Relaxed structures: Pd(001) on SnO2(101) (rutile structure)

The metal film is strained to fit the substrate, and the learned potential PET-MAD placed it. DFT then relaxed the substrate's upper half and the film's two nearest planes, with the rest of the film rigid.

The substrate's slab alone (48 O and 24 Sn atoms), relaxed in r2SCAN+rVV10:
72
Lattice="-5.7226 0 0 0 -14.2379 0 0 0 28.0036" pbc="T T F"
O -4.739 -10.986 5.5
O -1.878 -10.373 5.5
O -4.739 -6.24 5.5
O -1.878 -5.627 5.5
O -4.739 -1.494 5.5
O -1.878 -0.881 5.5
Sn -0.639 -11.682 6.372
Sn -3.501 -9.676 6.372
Sn -0.639 -6.936 6.372
Sn -3.501 -4.93 6.372
Sn -0.639 -2.191 6.372
Sn -3.501 -0.184 6.372
O -5.211 -13.33 7.063
O -2.349 -12.774 7.063
O -5.211 -8.584 7.063
O -2.349 -8.028 7.063
O -5.211 -3.838 7.063
O -2.349 -3.282 7.063
O -0.832 -10.946 8.25
O -3.694 -10.412 8.251
O -0.832 -6.2 8.25
O -3.694 -5.666 8.251
O -0.832 -1.454 8.25
O -3.694 -0.92 8.251
Sn -5.366 -14.193 8.975
Sn -2.504 -11.911 8.975
Sn -5.366 -9.447 8.975
Sn -2.504 -7.165 8.975
Sn -5.366 -4.701 8.975
Sn -2.504 -2.419 8.975
O -1.295 -13.316 9.797
O -4.156 -12.787 9.797
O -1.295 -8.57 9.797
O -4.156 -8.041 9.797
O -1.295 -3.824 9.797
O -4.156 -3.295 9.797
O -2.599 -10.969 10.83
O -5.46 -10.388 10.83
O -2.599 -6.223 10.83
O -5.46 -5.642 10.83
O -2.599 -1.477 10.83
O -5.46 -0.896 10.83
Sn -4.271 -11.819 11.648
Sn -1.41 -9.537 11.648
Sn -4.271 -7.073 11.648
Sn -1.41 -4.792 11.648
Sn -4.271 -2.327 11.648
Sn -1.41 -0.046 11.648
O -3.089 -13.327 12.368
O -0.227 -12.775 12.368
O -3.089 -8.581 12.368
O -0.227 -8.029 12.368
O -3.089 -3.836 12.368
O -0.227 -3.283 12.368
O -4.424 -10.96 13.56
O -1.563 -10.397 13.56
O -4.424 -6.214 13.56
O -1.563 -5.651 13.56
O -4.424 -1.468 13.56
O -1.563 -0.905 13.56
Sn -3.277 -14.055 14.249
Sn -0.416 -12.047 14.249
Sn -3.277 -9.309 14.249
Sn -0.416 -7.302 14.249
Sn -3.277 -4.563 14.249
Sn -0.416 -2.556 14.249
O -4.902 -13.36 15.119
O -2.041 -12.743 15.119
O -4.902 -8.614 15.119
O -2.041 -7.997 15.119
O -4.902 -3.868 15.119
O -2.041 -3.251 15.119

The strained film alone (40 Pd atoms), relaxed in r2SCAN+rVV10:
40
Lattice="-5.7226 0 0 0 -14.2379 0 0 0 28.0036" pbc="T T F"
Pd -4.523 -13.047 17.626
Pd -1.662 -13.047 17.626
Pd -4.523 -10.2 17.626
Pd -1.662 -10.2 17.626
Pd -4.523 -7.352 17.626
Pd -1.662 -7.352 17.626
Pd -4.523 -4.505 17.626
Pd -1.662 -4.505 17.626
Pd -4.523 -1.657 17.626
Pd -1.662 -1.657 17.626
Pd -3.095 -11.625 19.437
Pd -0.234 -11.625 19.437
Pd -3.095 -8.778 19.437
Pd -0.234 -8.778 19.436
Pd -3.095 -5.93 19.437
Pd -0.234 -5.93 19.437
Pd -3.095 -3.082 19.437
Pd -0.234 -3.082 19.437
Pd -3.095 -0.235 19.437
Pd -0.234 -0.235 19.436
Pd -4.526 -13.049 21.261
Pd -1.665 -13.049 21.261
Pd -4.526 -10.202 21.261
Pd -1.665 -10.202 21.261
Pd -4.526 -7.354 21.261
Pd -1.665 -7.354 21.261
Pd -4.526 -4.507 21.261
Pd -1.665 -4.507 21.261
Pd -4.526 -1.659 21.261
Pd -1.665 -1.659 21.261
Pd -3.096 -11.626 23.207
Pd -0.234 -11.626 23.207
Pd -3.096 -8.778 23.207
Pd -0.234 -8.778 23.207
Pd -3.096 -5.931 23.207
Pd -0.234 -5.931 23.207
Pd -3.096 -3.083 23.207
Pd -0.234 -3.083 23.207
Pd -3.096 -0.235 23.207
Pd -0.234 -0.235 23.207
